Relaxed crystal structures

Hf12TiN7 (R-3), relaxed in r2SCAN:
{"group": "R-3", "cell": {"a": 11.445, "c": 7.833}, "sites": [["Hf", "18f", 0.0268, 0.4378, 0.6622], ["Hf", "18f", 0.0532, 0.8781, 0.3292], ["Ti", "3a", 0, 0, 0], ["N", "3b", 0, 0, 0.5], ["N", "18f", 0.0511, 0.8757, 0.837]]}

ZrTi4N6 (C2/m), relaxed in r2SCAN:
{"group": "C2/m", "cell": {"a": 5.251, "b": 9.131, "c": 5.209, "beta": 110.42}, "sites": [["Zr", "2c", 0, 0, 0.5], ["Ti", "4g", 0, 0.1705, 0], ["Ti", "4h", 0, 0.6597, 0.5], ["N", "4i", 0.2495, 0, 0.2504], ["N", "8j", 0.2568, 0.3201, 0.2542]]}

ZrTi4N6 (C2/m), relaxed in PBEsol:
{"group": "C2/m", "cell": {"a": 5.206, "b": 9.076, "c": 5.167, "beta": 110.24}, "sites": [["Zr", "2c", 0, 0, 0.5], ["Ti", "4g", 0, 0.1697, 0], ["Ti", "4h", 0, 0.6599, 0.5], ["N", "4i", 0.2513, 0, 0.2482], ["N", "8j", 0.2552, 0.3212, 0.2532]]}
